Relaxed structures: Ia-3 Dy2O3(110) on Fm-3m Cs2SnCl6(110)

2 cells of Dy2O3(110) on 2 of Cs2SnCl6(110), with [001] along [001]; the film is strained by −2.7% and −2.7% in the plane and +2.5% along its normal. The learned potential PET-MAD placed the film on the substrate, for up to three pairs of terminations. DFT then relaxed up to 6 Å on each side of the interface, with the rest of the substrate held and the rest of the film rigid, and the same atoms of each slab alone.

The strained slab of Ia-3 Dy2O3(110) alone (80 Dy and 120 O atoms), relaxed in r2SCAN+rVV10:
200
Lattice="0 10.2876 0 -14.5488 0 0 0 0 30.72" pbc="T T F"
O -3.663 1.97 6.538
O -10.938 7.115 6.538
O -0.22 2.208 6.609
O -7.495 7.353 6.61
Dy -13.127 0.77 6.697
O -7.235 1.486 6.734
Dy -5.853 5.915 6.697
O -14.509 6.628 6.733
O -3.894 4.982 6.773
O -11.168 10.125 6.773
Dy -1.95 0.719 6.905
Dy -9.224 5.864 6.905
Dy -9.206 0.765 6.961
Dy -1.932 5.91 6.961
Dy -5.284 0.684 7.118
O -10.823 4.337 7.109
Dy -12.558 5.827 7.118
O -3.549 9.48 7.109
O -7.356 4.576 7.194
O -0.082 9.719 7.194
Dy -3.571 3.317 8.276
Dy -10.845 8.461 8.277
O -12.752 1.651 8.597
O -9.409 2.114 8.569
Dy -7.354 2.951 8.642
O -1.653 4.54 8.565
O -5.478 6.795 8.597
O -2.135 7.259 8.57
Dy -0.08 8.095 8.643
O -8.927 9.683 8.565
Dy -0.119 2.94 8.697
Dy -7.394 8.084 8.697
O -5.328 2.104 8.834
O -12.603 7.248 8.834
O -2.04 1.685 8.853
O -13.143 4.508 8.864
O -9.315 6.829 8.853
O -5.869 9.652 8.864
Dy -11.239 3.3 8.981
Dy -3.964 8.444 8.982
O -7.338 4.498 10.294
O -0.063 9.642 10.295
Dy -9.422 0.65 10.393
O -3.907 4.308 10.372
Dy -2.147 5.794 10.393
O -11.181 9.451 10.373
Dy -12.842 0.682 10.642
Dy -5.555 0.71 10.637
O -10.861 4.808 10.565
Dy -5.568 5.825 10.642
Dy -12.829 5.854 10.637
O -3.586 9.951 10.565
O -7.53 1.726 10.689
O -0.255 6.87 10.689
Dy -1.71 0.734 10.884
O -14.504 2.218 10.854
Dy -8.984 5.878 10.884
O -7.23 7.362 10.855
O -11.057 2.008 10.959
O -3.783 7.151 10.959
Dy -7.169 3.265 12.276
Dy -14.443 8.409 12.276
O -5.253 2.026 12.439
O -13.056 4.413 12.382
O -1.827 4.881 12.396
O -12.527 7.17 12.439
O -5.781 9.557 12.382
O -9.101 10.024 12.396
Dy -11.017 3.569 12.54
Dy -3.744 3.627 12.542
Dy -3.743 8.713 12.54
Dy -11.018 8.771 12.542
O -2.236 2.024 12.646
O -9.51 7.168 12.646
O -8.983 4.41 12.701
O -5.663 4.881 12.686
O -1.709 9.553 12.701
O -12.938 10.024 12.686
Dy -0.319 3.262 12.806
Dy -7.593 8.406 12.806
O -10.97 2.019 14.134
O -3.696 7.162 14.134
Dy -5.771 0.73 14.195
O -7.535 2.213 14.225
Dy -13.045 5.874 14.195
O -0.261 7.357 14.225
O -14.507 1.727 14.384
O -7.233 6.87 14.384
Dy -9.2 0.695 14.457
Dy -1.925 0.693 14.458
O -11.17 4.806 14.533
Dy -9.2 5.837 14.458
Dy -1.926 5.839 14.457
O -3.895 9.95 14.533
Dy -12.63 0.659 14.72
O -3.591 4.319 14.689
Dy -5.355 5.803 14.72
O -10.866 9.463 14.689
O -0.159 4.514 14.78
O -7.433 9.658 14.78
Dy -10.808 3.269 16.108
Dy -3.534 8.413 16.108
O -5.463 1.653 16.23
O -2.142 2.122 16.214
O -12.737 6.797 16.23
O -9.416 7.266 16.214
O -8.89 4.506 16.27
O -1.615 9.65 16.27
Dy -7.382 2.905 16.373
Dy -0.109 2.965 16.374
Dy -0.108 8.048 16.373
Dy -7.384 8.109 16.374
O -9.299 1.65 16.519
O -12.621 2.122 16.533
O -5.873 4.507 16.478
O -2.025 6.794 16.519
O -5.346 7.266 16.533
O -13.148 9.651 16.478
Dy -3.956 3.27 16.639
Dy -11.23 8.414 16.639
Dy -2.132 0.655 18.026
O -0.057 4.513 17.967
Dy -9.406 5.799 18.026
O -7.331 9.656 17.967
O -11.173 4.319 18.058
O -3.899 9.463 18.058
O -3.596 4.809 18.217
O -10.87 9.953 18.217
Dy -12.838 0.698 18.29
Dy -5.561 0.694 18.29
Dy -12.836 5.838 18.29
Dy -5.563 5.842 18.29
O -0.258 1.726 18.366
O -7.532 6.87 18.366
O -7.226 2.213 18.522
O -14.5 7.357 18.522
Dy -8.992 0.732 18.552
O -3.794 2.02 18.611
Dy -1.717 5.876 18.552
O -11.068 7.164 18.611
Dy -14.44 3.286 19.948
Dy -7.166 8.43 19.948
O -5.774 4.398 20.033
O -13.049 9.541 20.033
O -12.52 2.033 20.088
O -9.086 4.867 20.051
O -5.246 7.177 20.088
O -1.812 10.011 20.051
Dy -11.02 3.631 20.196
Dy -3.727 3.562 20.211
Dy -11.002 8.706 20.211
Dy -3.746 8.775 20.196
O -9.506 2.029 20.32
O -2.232 7.173 20.32
Dy -7.597 3.248 20.445
O -1.707 4.429 20.373
O -12.935 4.915 20.387
Dy -0.323 8.391 20.445
O -8.981 9.572 20.373
O -5.661 10.059 20.387
Dy -13.017 0.716 21.841
O -3.676 1.999 21.834
Dy -5.743 5.86 21.841
O -10.95 7.143 21.834
O -0.247 2.189 21.861
O -7.522 7.332 21.861
Dy -1.918 0.67 22.144
O -7.238 1.74 22.099
Dy -9.192 5.814 22.144
O -14.513 6.884 22.099
Dy -9.225 0.682 22.226
O -3.895 4.773 22.184
Dy -1.95 5.826 22.226
O -11.169 9.916 22.184
O -10.867 4.265 22.359
O -7.408 4.505 22.444
O -3.593 9.409 22.359
O -0.134 9.649 22.444
Dy -5.367 0.646 22.514
Dy -12.641 5.79 22.514
Dy -3.448 3.174 23.721
Dy -10.722 8.317 23.721
O -12.713 1.633 23.835
O -1.599 4.378 23.769
O -5.439 6.777 23.835
O -8.874 9.522 23.769
Dy -0.111 2.865 23.949
Dy -7.357 2.967 23.898
Dy -7.386 8.009 23.949
Dy -0.082 8.111 23.898
O -9.355 2.214 23.987
O -2.081 7.358 23.987
O -1.943 1.584 24.144
O -13.062 4.407 24.14
O -9.217 6.728 24.144
O -5.788 9.55 24.14
O -5.376 2.322 24.191
Dy -11.305 3.147 24.162
O -12.651 7.466 24.191
Dy -4.03 8.291 24.162
